Relaxed structures from a DFT study of the etch step (*O)3Hf(OH) + HF(g) → (*O)3HfF + H2O(g) (HF replacing OH; Hf in place of the reacting Si atom) on α-cristobalite SiO2(101) with 4.9 single silanols per nm²

They can include metastable forms, forms that only their symmetry keeps from distorting, and reference structures, such as a clean host or a free molecule. Many lattices were held, and may come from another functional. Learned potentials proposed many of the starting structures, and made any amorphous part.

A slab (1 F, 17 H, 1 Hf, 64 O and 31 Si atoms), relaxed in r2SCAN+rVV10 with the first 40 atoms held:
114
Lattice="12.8567 0 0 -2.0524 12.6918 0 0 0 25" pbc="T T F"
H 7.08 2.814 6
H 3.353 5.987 6
H -0.375 9.16 6
H 8.755 12.333 6
H 1.73 0.184 6.474
H 10.859 3.357 6.474
H 7.132 6.53 6.474
H 3.405 9.703 6.474
O 5.86 1.102 7.332
O 2.133 4.275 7.332
O 11.262 7.448 7.332
O 7.535 10.621 7.332
Si 6.589 2.542 7.355
Si 2.862 5.715 7.355
Si -0.866 8.888 7.355
Si 8.264 12.061 7.355
Si 2.254 0.295 7.843
O 9.267 0.518 7.774
Si 11.383 3.467 7.843
O 5.539 3.691 7.774
Si 7.656 6.64 7.843
O 1.812 6.864 7.774
Si 3.929 9.813 7.843
O 10.941 10.037 7.774
O 0 2.816 7.898
O 9.129 5.989 7.898
O 5.402 9.162 7.898
O 1.675 12.335 7.898
Si 5.232 0.017 8.345
O 2.383 1.84 8.29
Si 1.505 3.19 8.345
O 11.512 5.013 8.29
Si 10.634 6.363 8.345
O 7.785 8.186 8.29
Si 6.907 9.536 8.345
O 4.058 11.358 8.29
O 7.806 2.577 8.414
O 4.078 5.75 8.414
O 0.351 8.923 8.414
O 9.481 12.096 8.414
Si 1.648 8.064 8.847
Si 9.109 1.72 8.852
O 10.409 2.678 8.864
Si 5.379 4.892 8.855
O 6.68 5.848 8.864
O 2.954 9.018 8.869
Si 10.779 11.238 8.853
O -0.774 12.191 8.865
O 5.237 0.619 9.846
O 1.549 3.876 9.804
O 10.673 7.023 9.815
O 6.889 10.146 9.844
O 1.432 7.462 10.329
O 10.557 10.671 10.348
O 8.947 1.154 10.359
O 5.203 4.311 10.355
Si 4.429 0.436 11.233
O 0.181 2.178 11.214
Si 0.892 3.63 11.25
O 9.101 5.459 11.209
Si 9.977 6.819 11.248
O 1.614 11.699 11.23
O 5.595 8.337 11.266
Si 6.246 9.823 11.288
O 3.387 1.663 11.42
O -0.17 4.801 11.575
O 9.016 8.071 11.571
O 5.132 10.909 11.718
Si 9.522 1.47 11.847
Si 5.684 4.434 11.898
Si 1.917 7.676 11.857
Si 11.067 10.871 11.874
O 10.97 0.806 12.072
O 9.666 3.06 12.097
O 7.181 3.861 12.112
O 3.387 7.043 12.068
O -0.357 10.163 12.076
O 2.05 9.244 12.213
O -1.584 12.435 12.232
Si 12.52 1.138 12.349
Si 8.709 4.343 12.321
O 2.046 3.699 12.389
O 5.737 5.973 12.383
O 11.122 6.773 12.391
Si 4.93 7.366 12.385
O 7.404 9.961 12.419
Si 1.175 10.602 12.351
O 5.454 0.537 12.484
Si 3.296 2.705 12.666
Si -0.406 5.913 12.733
O 4.654 3.573 12.802
O 0.867 6.91 12.824
Si 8.755 9.136 12.763
O 8.506 0.806 12.907
O 9.991 10.173 12.862
Hf 4.977 12.281 13.069
O -0.117 1.812 13.815
O 8.933 4.968 13.808
O 1.444 11.255 13.807
O 5.01 8.086 13.851
O 2.912 1.904 14.035
H 0.797 1.773 14.143
H 9.843 4.926 14.14
O -0.755 5.181 14.146
H 3.3 1.028 14.167
H 5.889 8.18 14.242
O 8.432 8.378 14.164
H -0.353 4.32 14.313
H 8.836 7.518 14.324
H 1.913 10.649 14.443
H 3.466 9.028 14.828
F 4.87 11.649 14.885
O 2.965 9.686 15.336
H 3.643 10.326 15.592

A slab (1 F, 17 H, 1 Hf, 64 O and 31 Si atoms), relaxed in r2SCAN+rVV10 with the first 40 atoms held:
114
Lattice="12.8567 0 0 -2.0524 12.6918 0 0 0 25" pbc="T T F"
H 7.08 2.814 6
H 3.353 5.987 6
H -0.375 9.16 6
H 8.755 12.333 6
H 1.73 0.184 6.474
H 10.859 3.357 6.474
H 7.132 6.53 6.474
H 3.405 9.703 6.474
O 5.86 1.102 7.332
O 2.133 4.275 7.332
O 11.262 7.448 7.332
O 7.535 10.621 7.332
Si 6.589 2.542 7.355
Si 2.862 5.715 7.355
Si -0.866 8.888 7.355
Si 8.264 12.061 7.355
Si 2.254 0.295 7.843
O 9.267 0.518 7.774
Si 11.383 3.467 7.843
O 5.539 3.691 7.774
Si 7.656 6.64 7.843
O 1.812 6.864 7.774
Si 3.929 9.813 7.843
O 10.941 10.037 7.774
O 0 2.816 7.898
O 9.129 5.989 7.898
O 5.402 9.162 7.898
O 1.675 12.335 7.898
Si 5.232 0.017 8.345
O 2.383 1.84 8.29
Si 1.505 3.19 8.345
O 11.512 5.013 8.29
Si 10.634 6.363 8.345
O 7.785 8.186 8.29
Si 6.907 9.536 8.345
O 4.058 11.358 8.29
O 7.806 2.577 8.414
O 4.078 5.75 8.414
O 0.351 8.923 8.414
O 9.481 12.096 8.414
Si 5.384 4.896 8.843
Si 9.099 1.713 8.865
O 10.409 2.666 8.865
O 6.682 5.853 8.864
Si 1.652 8.066 8.851
O 2.954 9.022 8.867
Si 10.778 11.238 8.854
O -0.776 12.194 8.867
O 5.194 0.665 9.811
O 1.568 3.809 9.845
O 10.691 7.032 9.81
O 6.905 10.178 9.827
O 5.224 4.31 10.338
O 1.469 7.478 10.346
O 8.868 1.161 10.37
O 10.568 10.675 10.358
Si 4.388 0.424 11.178
O 9.231 5.365 11.185
Si 10.02 6.775 11.246
O 5.52 8.454 11.23
O 1.555 11.694 11.16
O 0.175 2.162 11.312
Si 0.945 3.583 11.315
Si 6.231 9.919 11.272
O 3.361 1.66 11.436
O -0.072 4.796 11.632
O 8.997 7.974 11.585
O 5.195 11.067 11.69
O 10.926 0.686 11.928
Si 9.462 1.377 11.872
Si 5.744 4.5 11.857
Si 1.957 7.713 11.873
Si 11.045 10.839 11.896
O 7.223 3.902 12.095
O 3.422 7.088 12.129
O -0.365 10.163 12.12
O 9.665 2.963 12.165
O 2.071 9.29 12.21
Si 12.425 1.083 12.343
Si 8.773 4.297 12.32
O 5.803 6.053 12.284
Si 1.166 10.624 12.327
O -1.639 12.396 12.319
O 5.432 0.5 12.378
O 11.176 6.77 12.377
Si 4.976 7.439 12.37
O 7.412 9.936 12.391
O 2.075 3.595 12.496
Si 3.419 2.704 12.679
Si 8.725 9.072 12.744
O 4.707 3.663 12.773
Si -0.347 5.934 12.752
O 0.906 6.953 12.844
O 9.983 10.086 12.858
O 8.54 0.708 13.001
Hf 4.871 12.285 13.182
O 12.542 1.796 13.812
O 8.991 4.978 13.789
O 5.177 8.114 13.845
O 1.389 11.317 13.785
H 3.05 1.02 14.133
O 3.528 1.863 14.102
H 9.9 4.948 14.124
O 8.374 8.318 14.147
O -0.703 5.225 14.177
H 6.094 8.143 14.161
H 2.231 11.106 14.23
H 8.729 7.43 14.274
H -0.256 4.393 14.367
H 5.086 1.4 14.509
H 4.491 9.999 14.484
O 4.298 10.948 14.511
H 12.244 1.288 14.572
F 5.948 1.054 14.799

A slab (1 F, 17 H, 1 Hf, 64 O and 31 Si atoms), relaxed in r2SCAN+rVV10 with the first 40 atoms held:
114
Lattice="12.8567 0 0 -2.0524 12.6918 0 0 0 25" pbc="T T F"
H 7.08 2.814 6
H 3.353 5.987 6
H -0.375 9.16 6
H 8.755 12.333 6
H 1.73 0.184 6.474
H 10.859 3.357 6.474
H 7.132 6.53 6.474
H 3.405 9.703 6.474
O 5.86 1.102 7.332
O 2.133 4.275 7.332
O 11.262 7.448 7.332
O 7.535 10.621 7.332
Si 6.589 2.542 7.355
Si 2.862 5.715 7.355
Si -0.866 8.888 7.355
Si 8.264 12.061 7.355
Si 2.254 0.295 7.843
O 9.267 0.518 7.774
Si 11.383 3.467 7.843
O 5.539 3.691 7.774
Si 7.656 6.64 7.843
O 1.812 6.864 7.774
Si 3.929 9.813 7.843
O 10.941 10.037 7.774
O 0 2.816 7.898
O 9.129 5.989 7.898
O 5.402 9.162 7.898
O 1.675 12.335 7.898
Si 5.232 0.017 8.345
O 2.383 1.84 8.29
Si 1.505 3.19 8.345
O 11.512 5.013 8.29
Si 10.634 6.363 8.345
O 7.785 8.186 8.29
Si 6.907 9.536 8.345
O 4.058 11.358 8.29
O 7.806 2.577 8.414
O 4.078 5.75 8.414
O 0.351 8.923 8.414
O 9.481 12.096 8.414
Si 10.774 11.238 8.849
Si 9.106 1.718 8.859
O 10.408 2.675 8.864
Si 5.378 4.892 8.856
O 6.681 5.847 8.865
Si 1.652 8.068 8.857
O 2.959 9.02 8.866
O -0.775 12.187 8.865
O 1.541 3.875 9.805
O 10.658 7.021 9.818
O 6.946 10.143 9.833
O 5.231 0.611 9.85
O 10.509 10.665 10.334
O 8.93 1.157 10.369
O 5.191 4.316 10.357
O 1.469 7.532 10.372
Si 4.406 0.407 11.225
O 0.16 2.186 11.219
O 9.115 5.428 11.216
O 5.583 8.322 11.206
Si 6.234 9.806 11.231
O 1.562 11.683 11.181
Si 0.881 3.634 11.252
Si 9.962 6.807 11.251
O 3.384 1.649 11.419
O 5.099 10.909 11.54
O -0.166 4.82 11.578
O 8.977 8.045 11.578
Si 9.484 1.434 11.878
Si 5.654 4.437 11.906
Si 1.907 7.753 11.919
Si 11.008 10.865 11.859
O -0.423 10.137 12.039
O 10.951 0.801 12.074
O 7.154 3.879 12.125
O 9.611 3.022 12.161
O 3.386 7.164 12.182
O -1.617 12.425 12.214
Si 12.498 1.137 12.347
Si 8.688 4.334 12.341
O 1.989 9.317 12.336
Si 1.076 10.656 12.35
O 2.039 3.692 12.387
O 5.691 5.976 12.394
O 11.111 6.784 12.39
Si 4.957 7.407 12.401
O 7.345 9.955 12.408
O 5.423 0.443 12.487
Si 3.279 2.685 12.67
Si -0.412 5.931 12.735
O 4.633 3.562 12.805
O 0.85 6.939 12.837
Si 8.7 9.128 12.751
O 8.494 0.709 12.922
O 9.93 10.169 12.851
Hf 4.955 12.154 12.989
O 1.174 11.481 13.738
O -0.127 1.799 13.816
O 8.91 4.993 13.816
O 5.237 8.171 13.825
O 2.893 1.867 14.025
H 3.16 0.934 14.07
H 0.79 1.769 14.135
O -0.765 5.197 14.146
H 6.154 8.108 14.141
O 8.349 8.368 14.149
H 9.815 4.942 14.156
H -0.352 4.345 14.324
H 8.783 7.525 14.329
H 4.89 10.028 14.471
O 4.695 10.98 14.579
H 1.582 11.119 14.555
H 3.457 10.929 15.417
F 2.575 10.87 15.846

A slab (1 F, 17 H, 1 Hf, 64 O and 31 Si atoms), relaxed in r2SCAN+rVV10 with the first 40 atoms held:
114
Lattice="12.8567 0 0 -2.0524 12.6918 0 0 0 25" pbc="T T F"
H 7.08 2.814 6
H 3.353 5.987 6
H -0.375 9.16 6
H 8.755 12.333 6
H 1.73 0.184 6.474
H 10.859 3.357 6.474
H 7.132 6.53 6.474
H 3.405 9.703 6.474
O 5.86 1.102 7.332
O 2.133 4.275 7.332
O 11.262 7.448 7.332
O 7.535 10.621 7.332
Si 6.589 2.542 7.355
Si 2.862 5.715 7.355
Si -0.866 8.888 7.355
Si 8.264 12.061 7.355
Si 2.254 0.295 7.843
O 9.267 0.518 7.774
Si 11.383 3.467 7.843
O 5.539 3.691 7.774
Si 7.656 6.64 7.843
O 1.812 6.864 7.774
Si 3.929 9.813 7.843
O 10.941 10.037 7.774
O 0 2.816 7.898
O 9.129 5.989 7.898
O 5.402 9.162 7.898
O 1.675 12.335 7.898
Si 5.232 0.017 8.345
O 2.383 1.84 8.29
Si 1.505 3.19 8.345
O 11.512 5.013 8.29
Si 10.634 6.363 8.345
O 7.785 8.186 8.29
Si 6.907 9.536 8.345
O 4.058 11.358 8.29
O 7.806 2.577 8.414
O 4.078 5.75 8.414
O 0.351 8.923 8.414
O 9.481 12.096 8.414
Si 10.774 11.238 8.849
Si 9.107 1.718 8.859
O 10.408 2.675 8.864
Si 5.379 4.892 8.856
O 6.681 5.847 8.865
Si 1.652 8.068 8.857
O 2.958 9.02 8.866
O -0.775 12.188 8.865
O 1.542 3.875 9.805
O 10.656 7.021 9.818
O 6.944 10.144 9.833
O 5.23 0.611 9.85
O 10.512 10.666 10.335
O 8.93 1.155 10.368
O 5.193 4.316 10.358
O 1.47 7.532 10.373
Si 4.403 0.413 11.225
O 0.155 2.192 11.221
O 9.111 5.435 11.222
O 5.584 8.324 11.209
Si 6.232 9.809 11.231
O 1.56 11.689 11.188
Si 0.88 3.639 11.251
Si 9.961 6.812 11.253
O 3.382 1.656 11.417
O 5.096 10.91 11.54
O -0.165 4.827 11.574
O 8.98 8.054 11.578
Si 9.483 1.436 11.876
Si 5.656 4.438 11.907
Si 1.909 7.753 11.92
Si 11.009 10.871 11.859
O -0.422 10.142 12.047
O 10.949 0.801 12.075
O 7.155 3.879 12.129
O 9.612 3.024 12.151
O 3.388 7.164 12.184
O -1.615 12.432 12.209
Si 12.496 1.14 12.347
Si 8.689 4.335 12.342
O 1.99 9.319 12.333
O 2.037 3.697 12.388
O 5.692 5.977 12.394
O 11.112 6.79 12.391
Si 4.959 7.409 12.404
O 7.345 9.962 12.407
Si 1.078 10.657 12.354
O 5.422 0.454 12.486
Si 3.277 2.69 12.669
Si -0.412 5.935 12.734
O 4.633 3.564 12.806
O 0.851 6.941 12.839
Si 8.7 9.137 12.75
O 8.49 0.716 12.922
O 9.93 10.179 12.852
Hf 4.952 12.16 12.987
O 1.187 11.474 13.748
O -0.13 1.799 13.817
O 8.915 4.983 13.821
O 5.238 8.17 13.83
O 2.888 1.871 14.023
H 3.16 0.94 14.073
H 0.788 1.771 14.135
O -0.767 5.198 14.142
H 6.155 8.103 14.144
H 9.825 4.939 14.153
O 8.35 8.381 14.15
H -0.354 4.344 14.319
H 8.797 7.549 14.345
H 4.904 10.043 14.482
O 4.693 10.992 14.581
H 1.58 11.095 14.563
H 3.453 10.904 15.427
F 2.579 10.814 15.861

A slab (1 F, 17 H, 1 Hf, 64 O and 31 Si atoms), relaxed in r2SCAN+rVV10 with the first 40 atoms held:
114
Lattice="12.8567 0 0 -2.0524 12.6918 0 0 0 25" pbc="T T F"
H 7.08 2.814 6
H 3.353 5.987 6
H -0.375 9.16 6
H 8.755 12.333 6
H 1.73 0.184 6.474
H 10.859 3.357 6.474
H 7.132 6.53 6.474
H 3.405 9.703 6.474
O 5.86 1.102 7.332
O 2.133 4.275 7.332
O 11.262 7.448 7.332
O 7.535 10.621 7.332
Si 6.589 2.542 7.355
Si 2.862 5.715 7.355
Si -0.866 8.888 7.355
Si 8.264 12.061 7.355
Si 2.254 0.295 7.843
O 9.267 0.518 7.774
Si 11.383 3.467 7.843
O 5.539 3.691 7.774
Si 7.656 6.64 7.843
O 1.812 6.864 7.774
Si 3.929 9.813 7.843
O 10.941 10.037 7.774
O 0 2.816 7.898
O 9.129 5.989 7.898
O 5.402 9.162 7.898
O 1.675 12.335 7.898
Si 5.232 0.017 8.345
O 2.383 1.84 8.29
Si 1.505 3.19 8.345
O 11.512 5.013 8.29
Si 10.634 6.363 8.345
O 7.785 8.186 8.29
Si 6.907 9.536 8.345
O 4.058 11.358 8.29
O 7.806 2.577 8.414
O 4.078 5.75 8.414
O 0.351 8.923 8.414
O 9.481 12.096 8.414
Si 5.38 4.891 8.845
Si 10.776 11.238 8.85
Si 9.108 1.717 8.858
O 10.408 2.678 8.861
O 6.678 5.851 8.866
Si 1.653 8.065 8.85
O 2.952 9.024 8.868
O -0.774 12.188 8.867
O 5.222 0.626 9.841
O 1.544 3.869 9.807
O 10.687 7.02 9.815
O 6.868 10.184 9.828
O 5.202 4.272 10.326
O 10.542 10.658 10.34
O 8.948 1.151 10.362
O 1.485 7.479 10.35
Si 4.436 0.458 11.239
O 0.181 2.163 11.226
O 9.145 5.413 11.195
Si 9.986 6.792 11.243
O 5.519 8.436 11.228
O 1.604 11.72 11.243
Si 0.886 3.619 11.252
Si 6.194 9.929 11.279
O 3.393 1.691 11.424
O -0.175 4.796 11.573
O 8.997 8.025 11.553
O 5.139 11.022 11.762
Si 9.499 1.424 11.868
Si 5.701 4.437 11.855
Si 1.935 7.697 11.889
Si 11.038 10.846 11.867
O 10.966 0.78 12.072
O 9.661 3.017 12.132
O 7.188 3.856 12.092
O -0.38 10.136 12.067
O 5.783 6.003 12.242
O 3.411 7.104 12.185
O -1.602 12.404 12.237
Si 8.721 4.313 12.315
Si 4.986 7.392 12.336
O 2.027 9.269 12.262
Si 1.139 10.619 12.328
Si 12.51 1.116 12.351
O 2.035 3.706 12.395
O 11.13 6.773 12.392
O 7.394 9.952 12.383
O 5.435 0.554 12.492
Si 3.311 2.742 12.664
Si -0.4 5.909 12.73
Si 8.717 9.107 12.721
O 4.653 3.638 12.79
O 0.872 6.911 12.826
O 8.502 0.754 12.925
O 9.978 10.117 12.855
Hf 4.906 12.332 13.272
O -0.107 1.78 13.821
O 8.925 4.979 13.792
O 5.313 8.013 13.836
O 1.348 11.336 13.784
H 0.812 1.748 14.134
O 2.954 1.973 14.057
O -0.734 5.181 14.149
H 6.258 7.961 14.075
O 8.348 8.324 14.112
H 9.821 4.908 14.151
H 4.94 9.506 14.207
H 3.51 1.218 14.287
H -0.344 4.311 14.303
H 8.792 7.484 14.279
O 4.772 10.471 14.423
H 1.154 10.806 14.562
F 6.617 0.145 15.131
H 4.669 10.61 15.37

A slab (1 F, 15 H, 1 Hf, 63 O and 31 Si atoms), relaxed in r2SCAN+rVV10 with the first 40 atoms held:
111
Lattice="12.8567 0 0 -2.0524 12.6918 0 0 0 25" pbc="T T F"
H 7.08 2.814 6
H 3.353 5.987 6
H -0.375 9.16 6
H 8.755 12.333 6
H 1.73 0.184 6.474
H 10.859 3.357 6.474
H 7.132 6.53 6.474
H 3.405 9.703 6.474
O 5.86 1.102 7.332
O 2.133 4.275 7.332
O 11.262 7.448 7.332
O 7.535 10.621 7.332
Si 6.589 2.542 7.355
Si 2.862 5.715 7.355
Si -0.866 8.888 7.355
Si 8.264 12.061 7.355
Si 2.254 0.295 7.843
O 9.267 0.518 7.774
Si 11.383 3.467 7.843
O 5.539 3.691 7.774
Si 7.656 6.64 7.843
O 1.812 6.864 7.774
Si 3.929 9.813 7.843
O 10.941 10.037 7.774
O 0 2.816 7.898
O 9.129 5.989 7.898
O 5.402 9.162 7.898
O 1.675 12.335 7.898
Si 5.232 0.017 8.345
O 2.383 1.84 8.29
Si 1.505 3.19 8.345
O 11.512 5.013 8.29
Si 10.634 6.363 8.345
O 7.785 8.186 8.29
Si 6.907 9.536 8.345
O 4.058 11.358 8.29
O 7.806 2.577 8.414
O 4.078 5.75 8.414
O 0.351 8.923 8.414
O 9.481 12.096 8.414
Si 9.108 1.72 8.856
O 10.41 2.676 8.863
Si 5.379 4.892 8.854
O 6.681 5.847 8.864
Si 1.65 8.065 8.85
O 2.954 9.02 8.869
Si 10.777 11.238 8.851
O -0.772 12.189 8.866
O 5.232 0.616 9.847
O 1.549 3.874 9.804
O 10.681 7.024 9.813
O 6.897 10.148 9.841
O 5.198 4.301 10.348
O 1.437 7.487 10.343
O 10.546 10.67 10.344
O 8.942 1.164 10.368
Si 4.43 0.436 11.236
O 0.188 2.165 11.211
Si 0.89 3.622 11.247
O 9.124 5.433 11.19
Si 9.982 6.805 11.242
O 5.59 8.325 11.231
O 1.611 11.694 11.234
Si 6.238 9.81 11.277
O 3.381 1.657 11.424
O -0.177 4.79 11.57
O 9.006 8.045 11.564
O 5.124 10.898 11.694
Si 9.508 1.459 11.867
Si 5.681 4.435 11.889
Si 1.922 7.679 11.876
Si 11.039 10.863 11.873
O 10.965 0.805 12.074
O 9.654 3.047 12.142
O 7.179 3.861 12.101
O 3.394 7.062 12.081
O -0.383 10.148 12.075
O -1.6 12.422 12.242
Si 12.513 1.134 12.349
Si 8.705 4.342 12.318
O 2.02 9.249 12.27
Si 1.144 10.602 12.334
O 2.044 3.699 12.386
O 5.736 5.972 12.366
O 11.126 6.766 12.386
Si 4.945 7.378 12.389
O 7.392 9.934 12.416
O 5.445 0.522 12.49
Si 3.295 2.709 12.664
Si -0.407 5.901 12.73
O 4.654 3.572 12.796
O 0.867 6.896 12.826
Si 8.74 9.106 12.76
O 8.502 0.775 12.921
O 9.97 10.155 12.858
Hf 4.964 12.246 13.072
O -0.114 1.818 13.81
O 8.913 5.015 13.791
O 5.064 8.101 13.833
O 1.374 11.343 13.775
O 2.909 1.915 14.038
H 0.803 1.79 14.128
H 9.814 4.96 14.142
O -0.754 5.163 14.141
H 3.315 1.049 14.171
H 8.733 7.412 14.233
H 5.944 8.212 14.215
O 8.453 8.333 14.159
H -0.389 4.28 14.28
H 1.418 10.787 14.559
F 4.749 11.58 14.845

A slab (1 F, 15 H, 1 Hf, 63 O and 31 Si atoms), relaxed in r2SCAN+rVV10 with the first 40 atoms held:
111
Lattice="12.8567 0 0 -2.0524 12.6918 0 0 0 25" pbc="T T F"
H 7.08 2.814 6
H 3.353 5.987 6
H -0.375 9.16 6
H 8.755 12.333 6
H 1.73 0.184 6.474
H 10.859 3.357 6.474
H 7.132 6.53 6.474
H 3.405 9.703 6.474
O 5.86 1.102 7.332
O 2.133 4.275 7.332
O 11.262 7.448 7.332
O 7.535 10.621 7.332
Si 6.589 2.542 7.355
Si 2.862 5.715 7.355
Si -0.866 8.888 7.355
Si 8.264 12.061 7.355
Si 2.254 0.295 7.843
O 9.267 0.518 7.774
Si 11.383 3.467 7.843
O 5.539 3.691 7.774
Si 7.656 6.64 7.843
O 1.812 6.864 7.774
Si 3.929 9.813 7.843
O 10.941 10.037 7.774
O 0 2.816 7.898
O 9.129 5.989 7.898
O 5.402 9.162 7.898
O 1.675 12.335 7.898
Si 5.232 0.017 8.345
O 2.383 1.84 8.29
Si 1.505 3.19 8.345
O 11.512 5.013 8.29
Si 10.634 6.363 8.345
O 7.785 8.186 8.29
Si 6.907 9.536 8.345
O 4.058 11.358 8.29
O 7.806 2.577 8.414
O 4.078 5.75 8.414
O 0.351 8.923 8.414
O 9.481 12.096 8.414
Si 1.647 8.065 8.847
Si 10.779 11.239 8.847
Si 9.108 1.719 8.857
O 10.41 2.675 8.863
Si 5.378 4.893 8.854
O 6.681 5.846 8.864
O 2.955 9.016 8.87
O -0.772 12.19 8.865
O 5.244 0.617 9.847
O 1.568 3.877 9.801
O 10.677 7.02 9.816
O 6.903 10.125 9.853
O 1.402 7.487 10.335
O 10.555 10.67 10.34
O 8.941 1.164 10.369
O 5.188 4.315 10.354
Si 4.462 0.404 11.241
O 0.205 2.151 11.182
Si 0.909 3.606 11.24
O 9.14 5.417 11.199
O 1.672 11.648 11.224
Si 9.996 6.791 11.255
O 5.603 8.303 11.251
Si 6.276 9.78 11.304
O 3.39 1.603 11.443
O -0.162 4.764 11.571
O 9.025 8.027 11.598
O 5.16 10.864 11.731
Si 9.518 1.446 11.866
Si 5.675 4.416 11.896
Si 1.915 7.646 11.858
Si 11.066 10.868 11.86
O 10.983 0.798 12.048
O 3.385 6.999 11.996
O -0.358 10.141 12.046
O 7.177 3.852 12.08
O 9.653 3.032 12.156
O -1.564 12.427 12.228
Si 12.53 1.128 12.325
Si 8.702 4.327 12.32
O 2.033 9.206 12.285
Si 1.17 10.572 12.324
O 2.059 3.666 12.383
O 5.704 5.941 12.426
O 11.152 6.739 12.385
Si 4.919 7.35 12.366
O 7.432 9.888 12.437
O 5.483 0.495 12.488
Si 3.303 2.667 12.67
Si -0.392 5.867 12.737
O 4.664 3.528 12.797
O 0.887 6.86 12.833
Si 8.802 9.099 12.798
O 8.53 0.747 12.928
O 10.001 10.184 12.854
Hf 4.992 12.219 13.098
O -0.109 1.826 13.784
O 8.861 4.994 13.799
O 5.058 8.162 13.764
O 1.386 11.325 13.762
H 0.804 1.791 14.113
O 2.915 1.887 14.051
O -0.722 5.12 14.145
H 3.299 1.008 14.171
H -0.428 4.205 14.235
H 9.761 5.017 14.154
O 8.73 8.37 14.237
H 8.493 7.436 14.253
H 4.878 7.726 14.599
H 1.33 10.789 14.558
F 4.749 11.593 14.884

A slab (1 F, 15 H, 1 Hf, 63 O and 31 Si atoms), relaxed in r2SCAN+rVV10 with the first 40 atoms held:
111
Lattice="12.8567 0 0 -2.0524 12.6918 0 0 0 25" pbc="T T F"
H 7.08 2.814 6
H 3.353 5.987 6
H -0.375 9.16 6
H 8.755 12.333 6
H 1.73 0.184 6.474
H 10.859 3.357 6.474
H 7.132 6.53 6.474
H 3.405 9.703 6.474
O 5.86 1.102 7.332
O 2.133 4.275 7.332
O 11.262 7.448 7.332
O 7.535 10.621 7.332
Si 6.589 2.542 7.355
Si 2.862 5.715 7.355
Si -0.866 8.888 7.355
Si 8.264 12.061 7.355
Si 2.254 0.295 7.843
O 9.267 0.518 7.774
Si 11.383 3.467 7.843
O 5.539 3.691 7.774
Si 7.656 6.64 7.843
O 1.812 6.864 7.774
Si 3.929 9.813 7.843
O 10.941 10.037 7.774
O 0 2.816 7.898
O 9.129 5.989 7.898
O 5.402 9.162 7.898
O 1.675 12.335 7.898
Si 5.232 0.017 8.345
O 2.383 1.84 8.29
Si 1.505 3.19 8.345
O 11.512 5.013 8.29
Si 10.634 6.363 8.345
O 7.785 8.186 8.29
Si 6.907 9.536 8.345
O 4.058 11.358 8.29
O 7.806 2.577 8.414
O 4.078 5.75 8.414
O 0.351 8.923 8.414
O 9.481 12.096 8.414
Si 10.777 11.238 8.85
Si 9.108 1.72 8.856
O 10.409 2.676 8.863
Si 5.379 4.892 8.854
O 6.681 5.847 8.864
Si 1.649 8.065 8.85
O 2.954 9.02 8.868
O -0.773 12.189 8.866
O 5.234 0.617 9.848
O 1.548 3.874 9.804
O 10.677 7.025 9.813
O 6.899 10.148 9.841
O 5.2 4.302 10.349
O 1.437 7.489 10.344
O 10.544 10.668 10.343
O 8.942 1.161 10.366
Si 4.431 0.435 11.236
O 0.186 2.169 11.216
Si 0.891 3.624 11.25
O 9.124 5.435 11.196
Si 9.981 6.807 11.244
O 5.598 8.323 11.233
O 1.614 11.692 11.231
Si 6.24 9.81 11.276
O 3.383 1.655 11.426
O -0.172 4.794 11.576
O 9.005 8.047 11.569
O 5.123 10.896 11.689
Si 9.509 1.456 11.864
Si 5.683 4.433 11.892
Si 1.924 7.682 11.875
Si 11.04 10.863 11.869
O 10.966 0.8 12.069
O 9.656 3.044 12.134
O 7.181 3.861 12.102
O 3.396 7.065 12.077
O -0.382 10.146 12.069
O -1.596 12.422 12.236
Si 12.514 1.132 12.349
Si 8.708 4.338 12.32
O 2.022 9.251 12.27
Si 1.143 10.602 12.331
O 2.047 3.699 12.387
O 5.735 5.97 12.369
O 11.129 6.772 12.385
Si 4.947 7.378 12.39
O 7.394 9.941 12.416
O 5.447 0.517 12.49
Si 3.296 2.707 12.667
Si -0.405 5.908 12.732
O 4.657 3.567 12.797
O 0.871 6.901 12.829
Si 8.741 9.112 12.761
O 8.504 0.773 12.919
O 9.973 10.157 12.858
Hf 4.968 12.242 13.069
O -0.119 1.805 13.815
O 8.921 5.001 13.796
O 5.063 8.101 13.834
O 1.366 11.344 13.773
O 2.907 1.912 14.039
H 0.798 1.773 14.136
H 9.824 4.947 14.142
O -0.759 5.18 14.146
H 3.309 1.043 14.169
H 5.941 8.215 14.216
O 8.448 8.346 14.163
H -0.361 4.318 14.317
H 8.754 7.436 14.256
H 1.398 10.789 14.557
F 4.765 11.564 14.839
